Relaxed crystal structures

Li2B (Cmcm), relaxed in rev-vdW-DF2:
{"group": "Cmcm", "cell": {"a": 3.076, "b": 7.92, "c": 13.095}, "sites": [["B", "4c", 0, 0.87, 0.25], ["B", "4c", 0, 0.3361, 0.25], ["Li", "8f", 0, 0.5974, 0.1628], ["Li", "8f", 0, 0.866, 0.0685]]}

Li2CaB3 (Cmcm), relaxed in rev-vdW-DF2:
{"group": "Cmcm", "cell": {"a": 4.356, "b": 7.393, "c": 9.538}, "sites": [["Ca", "4c", 0, 0.3481, 0.25], ["B", "4c", 0, 1.0111, 0.25], ["B", "8f", 0, 1.0118, 0.083], ["Li", "8f", 0, 0.682, 0.0773]]}

BeAlB4 (Cmcm), relaxed in rev-vdW-DF2:
{"group": "Cmcm", "cell": {"a": 2.981, "b": 12.617, "c": 5.164}, "sites": [["Be", "4c", 0, 0.0325, 0.25], ["Al", "4c", 0, 0.2588, 0.25], ["B", "8f", 0, 0.1177, 0.5837], ["B", "8f", 0, 0.374, 0.5865]]}

NaBeB4 (Cmcm), relaxed in rev-vdW-DF2:
{"group": "Cmcm", "cell": {"a": 2.959, "b": 14.64, "c": 5.25}, "sites": [["Be", "4c", 0, 0.0352, 0.25], ["Na", "4c", 0, 0.2549, 0.25], ["B", "8f", 0, 0.0953, 0.5887], ["B", "8f", 0, 0.3931, 0.5922]]}

Li2B (Cmcm), relaxed in rev-vdW-DF2:
{"group": "Cmcm", "cell": {"a": 3.089, "b": 13.211, "c": 8.119}, "sites": [["Li", "4c", 0, 0.2652, 0.25], ["Li", "4c", 0, 0.5881, 0.25], ["Li", "8f", 0, 0.9027, 0.0575], ["B", "8f", 0, 0.2617, 0.9857]]}

LiGe (Cmcm), relaxed in rev-vdW-DF2:
{"group": "Cmcm", "cell": {"a": 3.411, "b": 10.029, "c": 3.991}, "sites": [["Li", "4c", 0, 0.1545, 0.25], ["Ge", "4c", 0, 0.4203, 0.25]]}

NaSn (Cmcm), relaxed in rev-vdW-DF2:
{"group": "Cmcm", "cell": {"a": 3.796, "b": 12.307, "c": 4.753}, "sites": [["Na", "4c", 0, 0.1627, 0.25], ["Sn", "4c", 0, 0.4264, 0.25]]}

LiSn (Cmcm), relaxed in rev-vdW-DF2:
{"group": "Cmcm", "cell": {"a": 3.612, "b": 10.637, "c": 4.559}, "sites": [["Li", "4c", 0, 0.1438, 0.25], ["Sn", "4c", 0, 0.4097, 0.25]]}

Li3SnGe2 (Cmcm), relaxed in rev-vdW-DF2:
{"group": "Cmcm", "cell": {"a": 3.525, "b": 10.223, "c": 12.518}, "sites": [["Li", "4c", 0, 0.1392, 0.25], ["Sn", "4c", 0, 0.4081, 0.25], ["Li", "8f", 0, 0.8449, 0.0711], ["Ge", "8f", 0, 0.5791, 0.0803]]}

Li3SnGe2 (Cmcm), relaxed in r2SCAN+rVV10:
{"group": "Cmcm", "cell": {"a": 3.484, "b": 10.281, "c": 12.419}, "sites": [["Li", "4c", 0, 0.1433, 0.25], ["Sn", "4c", 0, 0.4114, 0.25], ["Li", "8f", 0, 0.8423, 0.0708], ["Ge", "8f", 0, 0.5774, 0.08]]}

Li2MgGe3 (Cmcm), relaxed in r2SCAN+rVV10:
{"group": "Cmcm", "cell": {"a": 4.085, "b": 9.426, "c": 11.514}, "sites": [["Mg", "4c", 0, 0.1329, 0.25], ["Ge", "4c", 0, 0.4162, 0.25], ["Li", "8f", 0, 0.866, 0.0797], ["Ge", "8f", 0, 0.5823, 0.0826]]}

Li3GaGe2 (Cmcm), relaxed in r2SCAN+rVV10:
{"group": "Cmcm", "cell": {"a": 3.11, "b": 10.261, "c": 12.252}, "sites": [["Li", "4c", 0, 0.1604, 0.25], ["Ga", "4c", 0, 0.4222, 0.25], ["Li", "8f", 0, 0.8369, 0.0811], ["Ge", "8f", 0, 0.572, 0.0838]]}

Li3InSn2 (Cmcm), relaxed in r2SCAN+rVV10:
{"group": "Cmcm", "cell": {"a": 3.37, "b": 11, "c": 13.82}, "sites": [["Li", "4c", 0, 0.1525, 0.25], ["In", "4c", 0, 0.4092, 0.25], ["Li", "8f", 0, 0.8409, 0.0809], ["Sn", "8f", 0, 0.5798, 0.0846]]}

Li3GaGe2 (Cmcm), relaxed in rev-vdW-DF2:
{"group": "Cmcm", "cell": {"a": 3.164, "b": 10.238, "c": 12.357}, "sites": [["Li", "4c", 0, 0.1569, 0.25], ["Ga", "4c", 0, 0.4181, 0.25], ["Li", "8f", 0, 0.8375, 0.0806], ["Ge", "8f", 0, 0.5729, 0.084]]}

Li3SnGe2 (I41/a), relaxed in rev-vdW-DF2:
{"group": "I4_1/a", "origin": 2, "cell": {"a": 10.263, "c": 17.467}, "sites": [["Sn", "16f", 0.6078, 0.9446, 0.207], ["Ge", "16f", 0.5977, 0.9506, 0.5405], ["Ge", "16f", 0.6067, 0.9383, 0.8696], ["Li", "16f", 0.5871, 0.8936, 0.0267], ["Li", "16f", 0.5707, 0.8796, 0.3655], ["Li", "16f", 0.5784, 0.8835, 0.6935]]}

Li3SnGe2 (Cmmm), relaxed in rev-vdW-DF2:
{"group": "Cmmm", "cell": {"a": 4.084, "b": 12.261, "c": 4.171}, "sites": [["Li", "2a", 0, 0, 0], ["Li", "4i", 0, 0.3272, 0], ["Sn", "2c", 0.5, 0, 0.5], ["Ge", "4j", 0, 0.1731, 0.5]]}
